Relaxed crystal structures

CoIrO3 (P63/mmc), relaxed in r2SCAN+U:
{"group": "P6_3/mmc", "cell": {"a": 3.215, "c": 12.295}, "sites": [["Co", "2d", "-1/3", "1/3", 0.25], ["Ir", "2a", 0, 0, 0], ["O", "2b", 0, 1, 0.25], ["O", "4f", "1/3", "2/3", 0.572]]}

CoIrO3 (P-1), relaxed in r2SCAN+U:
{"group": "P-1", "cell": {"a": 4.963, "b": 4.974, "c": 5.502, "alpha": 65.47, "beta": 64.16, "gamma": 65.11}, "sites": [["Co", "2i", 0.1452, 0.1402, 0.0781], ["Ir", "2i", 0.3495, 0.3508, 0.4826], ["O", "2i", 0.0689, 0.4261, 0.2788], ["O", "2i", 0.2608, 0.9485, 0.7222], ["O", "2i", 0.4467, 0.7507, 0.2282]]}

CoIrO3 (C2/m), relaxed in r2SCAN+U:
{"group": "C2/m", "cell": {"a": 12.449, "b": 3.178, "c": 5.954, "beta": 103.03}, "sites": [["Co", "4i", 0.0862, 0, 0.7995], ["Ir", "4i", 0.3405, 0, 0.6768], ["O", "4i", 0.1636, 0, 0.1197], ["O", "4i", 0.501, 0, 0.2551], ["O", "4i", 0.8282, 0, 0.4483]]}

CoIrO3 (P-1), relaxed in r2SCAN+U:
{"group": "P-1", "cell": {"a": 5.997, "b": 6.132, "c": 13.242, "alpha": 74.98, "beta": 79.95, "gamma": 90.32}, "sites": [["Ir", "1c", 0, 0.5, 0], ["Ir", "1b", 0, 0, 0.5], ["Ir", "2i", 0.6792, 0.682, 0.1646], ["Ir", "2i", 0.3437, 0.8438, 0.336], ["Ir", "2i", 0.3445, 0.34, 0.3354], ["Co", "2i", 0.1774, 0.7029, 0.1565], ["Co", "2i", 0.4676, 0.2281, 0.0845], ["Co", "2i", 0.8668, 0.1276, 0.2469], ["Co", "2i", 0.8141, 0.5453, 0.4199], ["O", "2i", 0.9197, 0.4452, 0.1597], ["O", "2i", 0.9101, 0.8879, 0.1769], ["O", "2i", 0.1114, 0.0896, 0.3386], ["O", "2i", 0.5539, 0.0961, 0.3292], ["O", "2i", 0.126, 0.5943, 0.3284], ["O", "2i", 0.5747, 0.5988, 0.3285], ["O", "2i", 0.7702, 0.2321, 0.5106], ["O", "2i", 0.7681, 0.7553, 0.5111], ["O", "2i", 0.242, 0.278, 0.9896], ["O", "2i", 0.7688, 0.2857, 0.9984], ["O", "2i", 0.4257, 0.4503, 0.1735], ["O", "2i", 0.4346, 0.9109, 0.1738]]}

CoIrO3 (Pmn21), relaxed in r2SCAN+U:
{"group": "Pmn2_1", "cell": {"a": 3.173, "b": 61.311, "c": 4.55}, "sites": [["Ir", "2a", 0, 0.2707, 0], ["Ir", "2a", 0, 0.1985, 0.0023], ["Ir", "2a", 0, 0.1263, 0.0027], ["Ir", "2a", 0, 0.0541, 0.0028], ["Ir", "2a", 0, 0.982, 0.0028], ["Ir", "2a", 0, 0.9098, 0.0028], ["Ir", "2a", 0, 0.8376, 0.0033], ["Ir", "2a", 0, 0.7653, 0.0048], ["O", "2a", 0, 0.2212, 0.3081], ["O", "2a", 0, 0.1485, 0.3135], ["O", "2a", 0, 0.0762, 0.3141], ["O", "2a", 0, 0.0041, 0.3141], ["O", "2a", 0, 0.9319, 0.3141], ["O", "2a", 0, 0.8598, 0.3134], ["O", "2a", 0, 0.788, 0.3085], ["O", "2a", 0, 0.7175, 0.293], ["O", "2a", 0, 0.2472, 0.7088], ["O", "2a", 0, 0.1762, 0.6938], ["O", "2a", 0, 0.1042, 0.6915], ["O", "2a", 0, 0.032, 0.6915], ["O", "2a", 0, 0.9599, 0.6915], ["O", "2a", 0, 0.8877, 0.6917], ["O", "2a", 0, 0.8153, 0.6947], ["O", "2a", 0, 0.7418, 0.7103], ["O", "2a", 0, 0.2996, 0.2299], ["Co", "2a", 0, 0.6976, -0.0247], ["Co", "2a", 0, 0.3267, -0.0238], ["O", "2a", 0, 0.6712, 0.223], ["O", "2a", 0, 0.3537, 0.2165], ["Co", "2a", 0, 0.6453, -0.029], ["Co", "2a", 0, 0.3805, -0.0262], ["O", "2a", 0, 0.619, 0.2191], ["O", "2a", 0, 0.4071, 0.2177], ["Co", "2a", 0, 0.5926, -0.0276], ["Co", "2a", 0, 0.4337, -0.0269], ["O", "2a", 0, 0.5662, 0.2184], ["O", "2a", 0, 0.4602, 0.2181], ["Co", "2a", 0, 0.5397, -0.0272], ["Co", "2a", 0, 0.4867, -0.027], ["O", "2a", 0, 0.5132, 0.2182]]}

CoIrO3 (R3c), relaxed in r2SCAN+U:
{"group": "R3c", "cell": {"a": 5.189, "c": 13.526}, "sites": [["Co", "6a", 0, 0, 0.29], ["Ir", "6a", 0, 0, -0.0001], ["O", "18b", 0.0334, 0.3461, 0.0771]]}

CoIrO3 (P-421m), relaxed in r2SCAN+U:
{"group": "P-42_1m", "cell": {"a": 4.452, "c": 45.027}, "sites": [["Ir", "2c", 0, 0.5, 0.2292], ["Ir", "2c", 0, 0.5, 0.1588], ["Ir", "2c", 0, 0.5, 0.0882], ["Ir", "2c", 0, 0.5, 0.0176], ["Ir", "2c", 0, 0.5, 0.9471], ["Ir", "2c", 0, 0.5, 0.8765], ["Ir", "2c", 0, 0.5, 0.8059], ["Ir", "2c", 0, 0.5, 0.7351], ["O", "4e", 0.3104, 0.8104, 0.2294], ["O", "4e", 0.3097, 0.8097, 0.1588], ["O", "4e", 0.3095, 0.8095, 0.0882], ["O", "4e", 0.3095, 0.8095, 0.0176], ["O", "4e", 0.3096, 0.8096, 0.9471], ["O", "4e", 0.3096, 0.8096, 0.8765], ["O", "4e", 0.3086, 0.8086, 0.806], ["O", "4e", 0.3022, 0.8022, 0.7366], ["Co", "2c", 0, 0.5, 0.2943], ["O", "4e", 0.2956, 0.7956, 0.3033], ["Co", "4d", 0, 0, 0.329], ["O", "4e", 0.2573, 0.7573, 0.6421], ["Co", "4d", 0, 0, 0.3862], ["O", "4e", 0.251, 0.751, 0.4146], ["Co", "4d", 0, 0, 0.4431], ["O", "4e", 0.2501, 0.7501, 0.5285], ["Co", "2b", 0, 0, 0.5]]}

CoIrO3 (P-421m), relaxed in r2SCAN+U:
{"group": "P-42_1m", "cell": {"a": 4.512, "c": 43.306}, "sites": [["Ir", "2c", 0, 0.5, 0.2363], ["Ir", "2c", 0, 0.5, 0.1637], ["Ir", "2c", 0, 0.5, 0.0909], ["Ir", "2c", 0, 0.5, 0.0182], ["Ir", "2c", 0, 0.5, 0.9454], ["Ir", "2c", 0, 0.5, 0.8727], ["Ir", "2c", 0, 0.5, 0.7999], ["Ir", "2c", 0, 0.5, 0.7269], ["O", "4e", 0.3089, 0.8089, 0.2365], ["O", "4e", 0.3082, 0.8082, 0.1637], ["O", "4e", 0.3079, 0.8079, 0.0909], ["O", "4e", 0.3079, 0.8079, 0.0182], ["O", "4e", 0.3079, 0.8079, 0.9454], ["O", "4e", 0.3081, 0.8081, 0.8727], ["O", "4e", 0.3071, 0.8071, 0.7999], ["O", "4e", 0.3002, 0.8002, 0.7285], ["Co", "2c", 0, 0.5, 0.3031], ["O", "4e", 0.2941, 0.7941, 0.3125], ["Co", "4d", 0, 0, 0.3388], ["O", "4e", 0.2561, 0.7561, 0.6339], ["Co", "2c", 0, 0.5, 0.3939], ["Co", "2c", 0, 0.5, 0.6082], ["O", "4e", 0.2541, 0.7541, 0.4196], ["Co", "4d", 0, 0, 0.4464], ["O", "4e", 0.2507, 0.7507, 0.5268], ["Co", "2c", 0, 0.5, 0.5001]]}

CoIrO3 (Pmn21), relaxed in r2SCAN+U:
{"group": "Pmn2_1", "cell": {"a": 3.174, "b": 30.557, "c": 4.559}, "sites": [["Co", "2a", 0, 0.0273, 0], ["Co", "2a", 0, 0.1348, 0.0028], ["Co", "2a", 0, 0.8166, 0.0027], ["Co", "2a", 0, 0.9215, 0.998], ["Ir", "2a", 0, 0.2469, 0.0273], ["Ir", "2a", 0, 0.3916, 0.0302], ["Ir", "2a", 0, 0.5362, 0.0311], ["Ir", "2a", 0, 0.6809, 0.0325], ["O", "2a", 0, 0.0808, 0.244], ["O", "2a", 0, 0.189, 0.2576], ["O", "2a", 0, 0.294, 0.7361], ["O", "2a", 0, 0.3461, 0.3361], ["O", "2a", 0, 0.4362, 0.7217], ["O", "2a", 0, 0.4916, 0.3409], ["O", "2a", 0, 0.5809, 0.7222], ["O", "2a", 0, 0.6355, 0.3368], ["O", "2a", 0, 0.7281, 0.7377], ["O", "2a", 0, 0.7768, 0.3209], ["O", "2a", 0, 0.8695, 0.2501], ["O", "2a", 0, 0.9742, 0.2458]]}
